Relaxed structures from a DFT study of Cd on Al's site in AlN (P63mc)

They can include metastable forms and reference structures, such as a clean host or a free molecule. Learned potentials proposed many of the starting structures, and made any amorphous part.

A periodic cell (Al149CdN150, charge +1, net moment 2 μB), relaxed in DD-r2SCAN (23.6% exact exchange):
300
Lattice="15.468 0 0 -7.734 13.3956 0 0 0 14.8518" pbc="T T T"
Al 3.088 1.789 -0.001
Al 6.171 1.8 -0.001
Al 12.396 1.843 0.004
Al 9.239 1.858 0.007
Al -1.537 4.48 0.001
Al 1.546 4.46 -0.001
Al 4.634 4.462 -0.001
Al 7.719 4.485 0.001
Al -0.003 7.127 0
Al 3.098 7.124 -0.001
Al 6.196 7.122 0.001
Al 1.542 9.733 0.023
Al -1.552 9.821 -0.001
Al 4.682 9.752 0.007
Al -6.17 12.504 0.001
Al -3.11 12.509 0
Al -0.081 12.545 0.023
Al 6.247 12.494 0.004
N -0.004 1.784 1.89
N 3.091 1.786 1.89
N 6.186 1.787 1.891
N 9.272 1.799 1.897
N 12.374 1.793 1.894
N -1.543 4.469 1.891
N 1.546 4.464 1.89
N 4.636 4.463 1.89
N 7.727 4.469 1.893
N 10.826 4.468 1.89
N -3.091 7.147 1.89
N 0.002 7.144 1.89
N 3.093 7.144 1.891
N 6.187 7.137 1.893
N 9.28 7.145 1.89
N -4.638 9.825 1.89
N -1.542 9.827 1.891
N 1.55 9.819 1.896
N 4.647 9.81 1.897
N 7.735 9.822 1.89
N -6.182 12.504 1.891
N -3.094 12.505 1.89
N -0.003 12.508 1.896
N 6.193 12.5 1.894
N 3.094 12.503 2.147
Al 1.546 0.894 2.476
Al 4.636 0.896 2.477
Al 7.728 0.905 2.491
Al 13.923 0.895 2.482
Al 10.823 0.974 2.52
Al 0.001 3.572 2.476
Al 3.091 3.571 2.476
Al 6.182 3.576 2.478
Al 9.274 3.593 2.482
Al 12.378 3.589 2.479
Al 1.547 6.246 2.477
Al 4.641 6.246 2.478
Al -1.548 6.253 2.478
Al 7.736 6.253 2.48
Al 10.828 6.256 2.474
Al -3.095 8.93 2.475
Al -0.009 8.919 2.485
Al 3.101 8.92 2.491
Al 6.201 8.915 2.482
Al 9.285 8.929 2.474
Al -4.64 11.609 2.478
Al -1.562 11.608 2.485
Al 1.483 11.573 2.526
Al 4.708 11.566 2.52
Al 7.75 11.605 2.479
N 1.545 0.893 4.365
N 4.639 0.893 4.366
N 7.733 0.894 4.376
N 10.826 0.902 4.392
N 13.918 0.892 4.371
N -0.001 3.572 4.365
N 3.092 3.572 4.366
N 6.186 3.573 4.367
N 9.28 3.575 4.37
N 12.374 3.574 4.368
N -1.547 6.253 4.366
N 1.546 6.251 4.366
N 4.64 6.251 4.367
N 7.735 6.253 4.368
N 10.829 6.253 4.364
N -3.092 8.932 4.365
N 0.002 8.931 4.37
N 3.094 8.93 4.376
N 6.189 8.929 4.37
N 9.282 8.931 4.364
N -4.639 11.61 4.366
N -1.546 11.612 4.37
N 1.54 11.606 4.394
N 4.647 11.604 4.392
N 7.735 11.61 4.368
Al 0.002 1.788 4.952
Al 3.091 1.787 4.951
Al 6.18 1.79 4.954
Al 9.271 1.797 4.969
Al 12.384 1.795 4.967
Al -1.545 4.468 4.952
Al 1.546 4.464 4.951
Al 4.638 4.464 4.952
Al 7.73 4.469 4.953
Al 10.828 4.47 4.953
Al -3.094 7.146 4.951
Al 0 7.14 4.954
Al 3.093 7.137 4.954
Al 6.188 7.14 4.953
Al 9.282 7.146 4.951
Al -4.64 9.823 4.951
Al -1.549 9.823 4.955
Al 1.546 9.811 4.972
Al 4.644 9.81 4.969
Al 7.738 9.822 4.953
Al -6.185 12.504 4.952
Al -3.098 12.505 4.954
Al -0.011 12.509 4.972
Al 3.095 12.504 4.969
Al 6.199 12.507 4.967
N 0 1.786 6.841
N 3.092 1.786 6.841
N 6.184 1.788 6.841
N -1.547 4.466 6.841
N 1.545 4.464 6.841
N 4.638 4.464 6.841
N 7.732 4.466 6.841
N 10.828 4.468 6.841
N -3.093 7.145 6.84
N 0 7.144 6.842
N 3.093 7.141 6.841
N 6.186 7.143 6.841
N 9.281 7.145 6.84
N -4.64 9.824 6.84
N -1.547 9.824 6.842
N 7.736 9.823 6.841
N -6.187 12.503 6.841
N -3.095 12.504 6.842
N 9.28 1.788 6.853
N 12.374 1.787 6.852
N 1.546 9.824 6.856
N 4.641 9.822 6.853
N 0 12.503 6.856
N 3.094 12.503 6.855
N 6.188 12.502 6.852
Al 1.546 0.893 7.426
Al 4.637 0.894 7.426
Al 7.727 0.899 7.428
Al 10.827 0.896 7.436
Al 13.925 0.896 7.429
Al 0 3.572 7.426
Al 3.092 3.572 7.426
Al 6.185 3.574 7.426
Al 9.28 3.58 7.427
Al 12.374 3.579 7.428
Al 1.546 6.248 7.426
Al 4.64 6.249 7.426
Al -1.548 6.252 7.425
Al 7.735 6.252 7.425
Al 10.827 6.254 7.426
Al -3.096 8.93 7.426
Al -0.006 8.926 7.428
Al 3.095 8.922 7.428
Al 6.193 8.926 7.427
Al 9.282 8.93 7.426
Al -4.641 11.609 7.425
Al -1.554 11.607 7.428
Al 1.547 11.61 7.439
Al 4.642 11.609 7.436
Al 7.739 11.607 7.428
N 1.545 0.893 9.316
N 4.637 0.894 9.316
N 7.727 0.898 9.312
N 10.826 0.894 9.331
N 13.923 0.894 9.316
N -0.001 3.571 9.316
N 3.092 3.571 9.316
N 6.185 3.573 9.315
N 9.28 3.579 9.313
N 12.373 3.577 9.315
N 1.545 6.249 9.316
N 4.64 6.249 9.315
N -1.548 6.252 9.315
N 7.735 6.252 9.313
N 10.828 6.253 9.316
N -3.094 8.931 9.316
N -0.005 8.927 9.315
N 3.094 8.922 9.312
N 6.192 8.927 9.313
N 9.282 8.93 9.316
N -4.641 11.609 9.315
N -1.552 11.608 9.315
N 1.549 11.611 9.338
N 4.64 11.609 9.331
N 7.737 11.607 9.315
Al 0.001 1.787 9.902
Al 3.091 1.787 9.9
Al 6.18 1.791 9.899
Al 9.27 1.797 9.888
Al 12.381 1.795 9.893
Al -1.546 4.467 9.898
Al 1.545 4.463 9.9
Al 4.638 4.464 9.899
Al 7.73 4.469 9.897
Al 10.826 4.469 9.9
Al -3.094 7.145 9.899
Al -0.002 7.139 9.898
Al 3.094 7.136 9.899
Al 6.188 7.14 9.897
Al 9.281 7.145 9.899
Al -4.641 9.823 9.899
Al -1.55 9.822 9.898
Al 1.546 9.808 9.883
Al 4.644 9.809 9.888
Al 7.736 9.821 9.9
Al -6.185 12.503 9.898
Al -3.099 12.504 9.898
Al -0.014 12.511 9.883
Al 3.1 12.507 9.908
Al 6.197 12.505 9.893
N -0.002 1.786 11.795
N 3.09 1.786 11.791
N 6.179 1.79 11.792
N 9.26 1.802 11.772
N 12.384 1.797 11.78
N -1.544 4.469 11.788
N 1.545 4.463 11.791
N 4.636 4.463 11.79
N 7.726 4.47 11.786
N 10.826 4.468 11.792
N -3.093 7.146 11.791
N 0 7.141 11.789
N 3.092 7.137 11.792
N 6.187 7.136 11.786
N 9.28 7.145 11.79
N -4.639 9.824 11.791
N -1.545 9.825 11.792
N 1.548 9.805 11.773
N 4.643 9.798 11.772
N 7.735 9.821 11.792
N -6.183 12.504 11.788
N -3.097 12.505 11.789
N -0.016 12.514 11.773
N 3.099 12.506 11.838
N 6.201 12.506 11.78
Al 10.817 0.946 12.336
Al 1.519 11.594 12.274
Al 4.68 11.575 12.336
Al 1.546 0.892 12.374
Al 4.634 0.895 12.373
Al 7.725 0.904 12.365
Al 13.92 0.893 12.371
Al -0.001 3.572 12.374
Al 3.091 3.571 12.373
Al 6.183 3.577 12.372
Al 9.271 3.588 12.373
Al 12.377 3.585 12.372
Al 1.545 6.246 12.373
Al 4.642 6.246 12.372
Al -1.548 6.252 12.371
Al 7.734 6.252 12.372
Al 10.827 6.255 12.375
Al -3.095 8.93 12.374
Al -0.005 8.921 12.364
Al 3.098 8.918 12.365
Al 6.195 8.915 12.373
Al 9.284 8.929 12.375
Al -4.641 11.609 12.371
Al -1.558 11.611 12.364
Al 7.746 11.606 12.372
N 10.798 1.143 14.206
N 1.312 11.474 14.179
N 4.841 11.46 14.206
N 1.545 0.893 14.267
N 4.636 0.895 14.267
N 7.728 0.906 14.266
N 13.909 0.886 14.271
N -0.002 3.571 14.267
N 3.09 3.571 14.265
N 6.182 3.578 14.266
N 9.257 3.62 14.264
N 12.387 3.61 14.264
N 1.546 6.248 14.267
N 4.642 6.245 14.266
N -1.546 6.258 14.264
N 7.737 6.254 14.264
N 10.83 6.261 14.266
N -3.091 8.932 14.266
N -0.01 8.915 14.261
N 3.101 8.919 14.266
N 6.216 8.887 14.264
N 9.29 8.928 14.266
N -4.635 11.608 14.264
N -1.566 11.609 14.261
N 7.772 11.602 14.264
Al 0 1.787 14.85
Al 10.823 4.48 14.847
Al -3.094 7.148 14.85
Al 9.282 7.146 14.849
Al -4.638 9.823 14.85
Al 7.744 9.813 14.847
Cd 3.162 12.543 14.771

A periodic cell (Al149CdN150, net moment 1 μB), relaxed in DD-r2SCAN (23.6% exact exchange):
300
Lattice="15.468 0 0 -7.734 13.3956 0 0 0 14.8518" pbc="T T T"
Al 3.092 1.79 -0.001
Al -1.537 4.479 0.001
Al 1.549 4.463 -0.001
Al 4.636 4.463 -0.001
Al 7.721 4.479 0.001
Al -0.007 7.128 0.001
Al 6.192 7.128 0.001
Al -6.171 12.506 0.001
Al -3.113 12.506 0.001
N 0 1.787 1.892
N 3.092 1.789 1.892
N 6.184 1.787 1.892
N 9.272 1.796 1.895
N 12.38 1.796 1.895
N -1.542 4.469 1.894
N 1.547 4.464 1.892
N 4.637 4.464 1.892
N 7.726 4.469 1.894
N 10.826 4.466 1.891
N -3.094 7.144 1.891
N -0.001 7.137 1.894
N 3.092 7.143 1.892
N 6.186 7.137 1.895
N 9.278 7.144 1.891
N -4.642 9.825 1.891
N -1.549 9.823 1.891
N 1.54 9.813 1.895
N 4.644 9.813 1.895
N 7.733 9.823 1.891
N -6.182 12.506 1.895
N -3.101 12.506 1.894
N -0.014 12.504 1.895
N 6.198 12.504 1.895
N 3.092 12.503 2.176
Al 1.548 0.896 2.476
Al 4.637 0.896 2.476
Al 7.729 0.896 2.478
Al 13.924 0.896 2.478
Al 10.826 0.972 2.509
Al 0.002 3.573 2.476
Al 3.092 3.572 2.476
Al 6.183 3.573 2.476
Al 9.273 3.586 2.476
Al 12.379 3.586 2.476
Al 1.546 6.249 2.476
Al 4.638 6.249 2.476
Al -1.549 6.252 2.478
Al 7.733 6.252 2.478
Al 10.826 6.254 2.473
Al -3.097 8.93 2.473
Al -0.01 8.919 2.476
Al 3.092 8.926 2.478
Al 6.195 8.919 2.476
Al 9.281 8.93 2.473
Al -4.642 11.609 2.478
Al -1.563 11.608 2.476
Al 1.477 11.57 2.509
Al 4.708 11.57 2.509
Al 7.747 11.608 2.476
N 1.546 0.894 4.367
N 4.638 0.894 4.367
N 7.732 0.893 4.37
N 10.826 0.904 4.388
N 13.92 0.893 4.37
N -0.001 3.573 4.367
N 3.092 3.572 4.367
N 6.185 3.573 4.367
N 9.278 3.575 4.368
N 12.374 3.575 4.368
N -1.549 6.252 4.368
N 1.545 6.251 4.367
N 4.639 6.251 4.367
N 7.734 6.252 4.368
N 10.826 6.252 4.365
N -3.096 8.93 4.365
N -0.003 8.929 4.368
N 3.092 8.93 4.37
N 6.187 8.929 4.368
N 9.28 8.93 4.365
N -4.642 11.609 4.368
N -1.551 11.61 4.368
N 1.536 11.604 4.388
N 4.648 11.604 4.388
N 7.735 11.61 4.368
Al 0.002 1.788 4.951
Al 3.092 1.787 4.951
Al 6.182 1.788 4.951
Al 9.27 1.794 4.963
Al 12.382 1.794 4.963
Al -1.546 4.467 4.952
Al 1.546 4.465 4.951
Al 4.638 4.465 4.951
Al 7.73 4.467 4.952
Al 10.826 4.468 4.951
Al -3.096 7.145 4.951
Al -0.002 7.142 4.952
Al 3.092 7.141 4.951
Al 6.186 7.142 4.952
Al 9.28 7.145 4.951
Al -4.642 9.823 4.951
Al -1.551 9.822 4.951
Al 1.543 9.812 4.963
Al 4.641 9.812 4.963
Al 7.735 9.822 4.951
Al -6.186 12.504 4.952
Al -3.098 12.504 4.952
Al -0.012 12.507 4.963
Al 3.092 12.503 4.957
Al 6.197 12.507 4.963
N 0 1.787 6.839
N 3.092 1.787 6.841
N 6.184 1.787 6.839
N 9.279 1.788 6.848
N 12.374 1.788 6.848
N -1.547 4.466 6.841
N 1.546 4.465 6.841
N 4.639 4.465 6.841
N 7.732 4.466 6.841
N 10.826 4.467 6.84
N -3.095 7.145 6.841
N -0.001 7.144 6.841
N 3.092 7.143 6.839
N 6.186 7.144 6.841
N 9.28 7.145 6.841
N -4.642 9.823 6.841
N -1.55 9.823 6.84
N 1.545 9.823 6.848
N 4.64 9.823 6.848
N 7.734 9.823 6.84
N -6.188 12.504 6.84
N -3.096 12.504 6.841
N -0.003 12.503 6.848
N 3.092 12.503 6.844
N 6.187 12.503 6.848
Al 1.546 0.894 7.426
Al 4.638 0.894 7.426
Al 7.729 0.896 7.427
Al 10.826 0.892 7.433
Al 13.924 0.896 7.427
Al -0.001 3.573 7.426
Al 3.092 3.572 7.426
Al 6.185 3.573 7.426
Al 9.279 3.577 7.427
Al 12.373 3.577 7.427
Al -1.549 6.252 7.425
Al 1.545 6.251 7.426
Al 4.639 6.251 7.426
Al 7.733 6.252 7.425
Al 10.826 6.253 7.427
Al -3.096 8.93 7.427
Al -0.005 8.928 7.427
Al 3.092 8.926 7.427
Al 6.19 8.928 7.427
Al 9.28 8.93 7.427
Al -4.642 11.609 7.425
Al -1.552 11.608 7.427
Al 1.546 11.61 7.433
Al 4.638 11.61 7.433
Al 7.736 11.608 7.427
N 1.546 0.894 9.315
N 4.638 0.894 9.315
N 7.728 0.896 9.311
N 10.826 0.891 9.325
N 13.924 0.896 9.311
N -0.001 3.573 9.315
N 3.092 3.572 9.316
N 6.185 3.573 9.315
N 9.279 3.577 9.313
N 12.373 3.577 9.313
N -1.549 6.252 9.314
N 1.546 6.251 9.315
N 4.639 6.251 9.315
N 7.733 6.252 9.314
N 10.826 6.252 9.317
N -3.096 8.93 9.317
N -0.005 8.928 9.313
N 3.092 8.926 9.311
N 6.19 8.928 9.313
N 9.28 8.93 9.317
N -4.642 11.609 9.314
N -1.552 11.607 9.313
N 1.547 11.611 9.325
N 4.637 11.611 9.325
N 7.736 11.607 9.313
Al 0.001 1.788 9.902
Al 3.092 1.787 9.901
Al 6.184 1.788 9.902
Al 9.273 1.791 9.894
Al 12.379 1.791 9.894
Al -1.547 4.467 9.9
Al 1.546 4.465 9.901
Al 4.639 4.465 9.901
Al 7.731 4.467 9.9
Al 10.826 4.466 9.903
Al -3.095 7.145 9.901
Al -0.002 7.143 9.9
Al 3.092 7.142 9.902
Al 6.186 7.143 9.9
Al 9.279 7.145 9.901
Al -4.642 9.824 9.901
Al -1.549 9.823 9.903
Al 1.544 9.816 9.894
Al 4.64 9.816 9.894
Al 7.733 9.823 9.903
Al -6.187 12.503 9.9
Al -3.097 12.503 9.9
Al -0.008 12.506 9.894
Al 3.092 12.503 9.924
Al 6.193 12.506 9.894
N 0.003 1.789 11.792
N 3.092 1.788 11.791
N 6.182 1.789 11.792
N 9.264 1.798 11.774
N 12.388 1.798 11.774
N -1.544 4.469 11.787
N 1.547 4.465 11.791
N 4.638 4.465 11.791
N 7.728 4.469 11.787
N 10.826 4.466 11.793
N -3.095 7.144 11.792
N -0.002 7.139 11.787
N 3.092 7.14 11.792
N 6.186 7.139 11.787
N 9.279 7.144 11.792
N -4.642 9.824 11.792
N -1.549 9.823 11.793
N 1.543 9.805 11.774
N 4.641 9.805 11.774
N 7.733 9.823 11.793
N -6.183 12.505 11.787
N -3.1 12.505 11.787
N -0.019 12.51 11.774
N 3.092 12.503 11.834
N 6.204 12.51 11.774
Al 1.547 0.894 12.375
Al 4.637 0.894 12.375
Al 7.73 0.895 12.372
Al 10.826 0.937 12.36
Al 13.922 0.895 12.372
Al 0 3.574 12.375
Al 3.092 3.572 12.375
Al 6.185 3.574 12.375
Al 9.274 3.579 12.378
Al 12.379 3.579 12.378
Al 1.545 6.25 12.375
Al 4.64 6.25 12.375
Al -1.548 6.251 12.375
Al 7.732 6.251 12.375
Al 10.826 6.253 12.377
Al -3.096 8.93 12.377
Al -0.005 8.922 12.378
Al 3.092 8.928 12.372
Al 6.189 8.922 12.378
Al 9.28 8.93 12.377
Al -4.642 11.61 12.375
Al -1.557 11.611 12.378
Al 1.508 11.588 12.36
Al 4.677 11.588 12.36
Al 7.742 11.611 12.378
N 10.826 1.146 14.209
N 1.326 11.483 14.209
N 4.859 11.483 14.209
N 1.55 0.896 14.268
N 4.635 0.896 14.268
N 7.729 0.895 14.269
N 13.923 0.895 14.269
N 0.003 3.575 14.268
N 3.092 3.572 14.266
N 6.181 3.575 14.268
N 9.257 3.614 14.267
N 12.395 3.614 14.267
N 1.546 6.247 14.268
N 4.639 6.247 14.268
N -1.549 6.252 14.266
N 7.734 6.252 14.266
N 10.826 6.257 14.268
N -3.1 8.928 14.268
N -0.026 8.89 14.267
N 3.092 8.927 14.269
N 6.211 8.89 14.267
N 9.285 8.928 14.268
N -4.642 11.609 14.266
N -1.596 11.608 14.267
N 7.78 11.608 14.267
Al 0.003 1.789 14.849
Al 6.181 1.789 14.849
Al 9.26 1.835 14.847
Al 12.393 1.835 14.847
Al 10.826 4.472 14.845
Al -3.095 7.144 14.849
Al 3.092 7.14 14.849
Al 9.279 7.144 14.849
Al -4.642 9.824 14.849
Al -1.554 9.821 14.845
Al 1.513 9.782 14.847
Al 4.671 9.782 14.847
Al 7.738 9.821 14.845
Al -0.053 12.496 14.847
Cd 3.092 12.503 14.766
Al 6.238 12.496 14.847

A periodic cell (Al149CdN150, charge -1), relaxed in DD-r2SCAN (23.6% exact exchange):
300
Lattice="15.468 0 0 -7.734 13.3956 0 0 0 14.8518" pbc="T T T"
Al -0.003 1.785 -0.001
Al 3.092 1.789 0.001
Al -1.539 4.475 0.003
Al 1.548 4.464 0.001
Al 4.636 4.464 0.001
Al 7.723 4.475 0.003
Al -3.094 7.144 -0.001
Al -0.006 7.132 0.003
Al 6.19 7.132 0.003
Al 9.279 7.144 -0.001
Al -4.642 9.825 -0.001
Al -6.175 12.506 0.003
Al -3.108 12.506 0.003
Cd 3.092 12.503 0.025
N -0.002 1.786 1.893
N 3.092 1.788 1.893
N 6.186 1.786 1.893
N 9.279 1.792 1.897
N 12.373 1.792 1.897
N -1.544 4.468 1.896
N 1.547 4.464 1.893
N 4.637 4.464 1.893
N 7.728 4.468 1.896
N 10.826 4.467 1.891
N -3.094 7.144 1.892
N -0.002 7.139 1.896
N 3.092 7.145 1.893
N 6.186 7.139 1.896
N 9.279 7.144 1.892
N -4.642 9.825 1.892
N -1.55 9.823 1.891
N 1.541 9.821 1.897
N 4.644 9.821 1.897
N 7.734 9.823 1.891
N -6.184 12.505 1.896
N -3.1 12.505 1.896
N -0.006 12.5 1.897
N 6.191 12.5 1.897
N 3.092 12.503 2.198
Al 1.545 0.894 2.475
Al 4.64 0.894 2.475
Al 7.739 0.889 2.474
Al 10.826 0.909 2.524
Al 13.914 0.89 2.474
Al -0.001 3.571 2.475
Al 3.092 3.572 2.477
Al 6.185 3.571 2.475
Al 9.278 3.574 2.475
Al 12.375 3.574 2.475
Al -1.548 6.252 2.478
Al 1.546 6.252 2.475
Al 4.638 6.252 2.475
Al 7.733 6.252 2.478
Al 10.826 6.251 2.473
Al -3.095 8.931 2.473
Al -0.002 8.929 2.475
Al 3.092 8.938 2.474
Al 6.186 8.929 2.475
Al 9.279 8.931 2.473
Al -4.642 11.61 2.478
Al -1.55 11.61 2.475
Al 1.532 11.602 2.524
Al 4.653 11.602 2.524
Al 7.735 11.611 2.475
N 1.547 0.894 4.367
N 4.637 0.894 4.367
N 7.732 0.894 4.372
N 10.826 0.931 4.414
N 13.921 0.894 4.372
N 0 3.573 4.367
N 3.092 3.572 4.368
N 6.184 3.573 4.367
N 9.276 3.58 4.369
N 12.377 3.58 4.369
N 1.545 6.25 4.367
N 4.639 6.25 4.367
N -1.549 6.252 4.369
N 7.734 6.252 4.369
N 10.826 6.253 4.366
N -3.097 8.93 4.366
N -0.006 8.924 4.369
N 3.092 8.93 4.372
N 6.191 8.924 4.369
N 9.281 8.93 4.366
N -4.642 11.608 4.369
N -1.557 11.609 4.369
N 1.513 11.591 4.414
N 4.672 11.591 4.414
N 7.741 11.609 4.368
Al -0.001 1.787 4.949
Al 6.185 1.787 4.949
Al 10.826 4.467 4.949
Al 3.092 7.144 4.949
Al -1.55 9.823 4.949
Al 7.734 9.823 4.949
Al 3.092 12.503 4.902
Al 3.092 1.787 4.951
Al 9.274 1.796 4.964
Al 12.379 1.796 4.964
Al -1.546 4.468 4.95
Al 1.546 4.465 4.951
Al 4.638 4.465 4.951
Al 7.731 4.467 4.95
Al -3.096 7.145 4.95
Al -0.002 7.142 4.95
Al 6.187 7.142 4.95
Al 9.28 7.145 4.95
Al -4.642 9.823 4.95
Al 1.539 9.814 4.964
Al 4.645 9.814 4.964
Al -6.186 12.503 4.95
Al -3.098 12.503 4.95
Al -0.013 12.503 4.964
Al 6.197 12.503 4.964
N 0.004 1.789 6.839
N 3.092 1.787 6.842
N 6.181 1.789 6.838
N -1.546 4.467 6.841
N 1.546 4.465 6.842
N 4.638 4.465 6.842
N 7.73 4.467 6.841
N 10.826 4.468 6.839
N -3.095 7.145 6.842
N -0.002 7.142 6.841
N 3.092 7.139 6.839
N 6.186 7.142 6.841
N 9.28 7.145 6.842
N -4.642 9.823 6.842
N -1.551 9.822 6.839
N 7.735 9.822 6.839
N -6.186 12.504 6.841
N -3.098 12.504 6.841
N 3.092 12.503 6.822
N 9.272 1.793 6.851
N 12.38 1.793 6.851
N 1.543 9.814 6.851
N 4.641 9.814 6.851
N -0.011 12.506 6.851
N 6.195 12.506 6.851
Al 1.546 0.894 7.426
Al 4.638 0.894 7.426
Al 7.727 0.896 7.425
Al 10.826 0.889 7.412
Al 13.925 0.897 7.425
Al -0.001 3.573 7.426
Al 3.092 3.572 7.427
Al 6.185 3.573 7.426
Al 9.279 3.577 7.426
Al 12.374 3.577 7.426
Al -1.548 6.252 7.426
Al 1.545 6.251 7.426
Al 4.639 6.251 7.426
Al 7.733 6.251 7.426
Al 10.826 6.252 7.427
Al -3.095 8.931 7.427
Al -0.005 8.928 7.426
Al 3.092 8.924 7.425
Al 6.189 8.928 7.426
Al 9.28 8.931 7.427
Al -4.642 11.61 7.426
Al -1.552 11.608 7.426
Al 1.549 11.612 7.412
Al 4.635 11.612 7.412
Al 7.737 11.608 7.426
N 1.547 0.894 9.316
N 4.638 0.894 9.316
N 7.725 0.897 9.306
N 10.826 0.893 9.306
N 13.927 0.898 9.306
N 0 3.573 9.316
N 3.092 3.572 9.317
N 6.185 3.573 9.315
N 9.279 3.58 9.311
N 12.373 3.58 9.311
N -1.549 6.252 9.315
N 1.545 6.25 9.316
N 4.639 6.25 9.316
N 7.733 6.252 9.315
N 10.826 6.253 9.317
N -3.096 8.93 9.318
N -0.008 8.927 9.312
N 3.092 8.922 9.306
N 6.192 8.927 9.311
N 9.281 8.93 9.318
N -4.642 11.609 9.315
N -1.555 11.606 9.312
N 1.545 11.61 9.306
N 4.639 11.61 9.306
N 7.739 11.606 9.311
Al -0.001 1.787 9.903
Al 3.092 1.786 9.903
Al 6.185 1.787 9.903
Al 9.275 1.788 9.886
Al 12.377 1.788 9.886
Al -1.548 4.466 9.902
Al 1.545 4.466 9.903
Al 4.639 4.466 9.902
Al 7.732 4.466 9.901
Al 10.826 4.465 9.904
Al -3.095 7.144 9.903
Al -0.002 7.144 9.902
Al 3.092 7.144 9.903
Al 6.186 7.144 9.902
Al 9.279 7.144 9.903
Al -4.642 9.824 9.903
Al -1.548 9.824 9.904
Al 1.546 9.819 9.886
Al 4.639 9.819 9.886
Al 7.732 9.824 9.904
Al -6.188 12.503 9.902
Al -3.095 12.503 9.902
Al -0.005 12.505 9.886
Al 3.092 12.503 9.905
Al 6.189 12.505 9.886
N 0.003 1.789 11.792
N 3.092 1.787 11.792
N 6.181 1.789 11.792
N 9.263 1.797 11.762
N 12.39 1.797 11.762
N -1.544 4.468 11.789
N 1.546 4.465 11.792
N 4.638 4.465 11.792
N 7.729 4.468 11.789
N 10.826 4.465 11.794
N -3.095 7.145 11.793
N -0.002 7.14 11.789
N 3.092 7.139 11.792
N 6.186 7.14 11.789
N 9.279 7.145 11.793
N -4.642 9.824 11.793
N -1.548 9.824 11.794
N 1.544 9.804 11.762
N 4.64 9.804 11.762
N 7.733 9.824 11.794
N -6.184 12.505 11.789
N -3.099 12.505 11.789
N -0.019 12.512 11.762
N 3.092 12.503 11.797
N 6.203 12.512 11.762
Al 1.546 0.893 12.378
Al 4.639 0.893 12.378
Al 7.736 0.891 12.37
Al 10.826 0.923 12.359
Al 13.917 0.892 12.37
Al -0.002 3.573 12.377
Al 3.092 3.572 12.377
Al 6.186 3.573 12.377
Al 9.276 3.571 12.379
Al 12.377 3.571 12.379
Al -1.547 6.251 12.378
Al 1.545 6.252 12.377
Al 4.639 6.252 12.377
Al 7.731 6.251 12.378
Al 10.826 6.25 12.38
Al -3.094 8.931 12.38
Al 0.002 8.928 12.379
Al 3.092 8.934 12.37
Al 6.183 8.928 12.379
Al 9.278 8.931 12.38
Al -4.642 11.611 12.378
Al -1.549 11.614 12.379
Al 1.52 11.595 12.359
Al 4.665 11.595 12.359
Al 7.733 11.614 12.379
N 10.826 1.143 14.18
N 1.329 11.485 14.18
N 4.855 11.485 14.18
N 1.549 0.897 14.27
N 4.635 0.897 14.27
N 7.73 0.895 14.266
N 13.923 0.895 14.265
N 0.004 3.574 14.27
N 3.092 3.572 14.268
N 6.181 3.574 14.269
N 9.256 3.612 14.268
N 12.396 3.612 14.268
N 1.546 6.246 14.269
N 4.638 6.246 14.269
N -1.548 6.251 14.268
N 7.733 6.252 14.268
N 10.826 6.257 14.269
N -3.099 8.928 14.269
N -0.024 8.891 14.268
N 3.092 8.928 14.265
N 6.208 8.891 14.267
N 9.284 8.928 14.269
N -4.642 11.61 14.268
N -1.594 11.61 14.268
N 7.778 11.61 14.268
Al 9.276 1.821 14.846
Al 12.377 1.821 14.846
Al 10.826 4.466 14.846
Al -1.549 9.823 14.846
Al 1.517 9.803 14.846
Al 4.667 9.803 14.846
Al 7.733 9.824 14.846
Al -0.033 12.489 14.846
Al 6.218 12.489 14.846
Al 6.188 1.785 14.85
Al 3.092 7.147 14.85
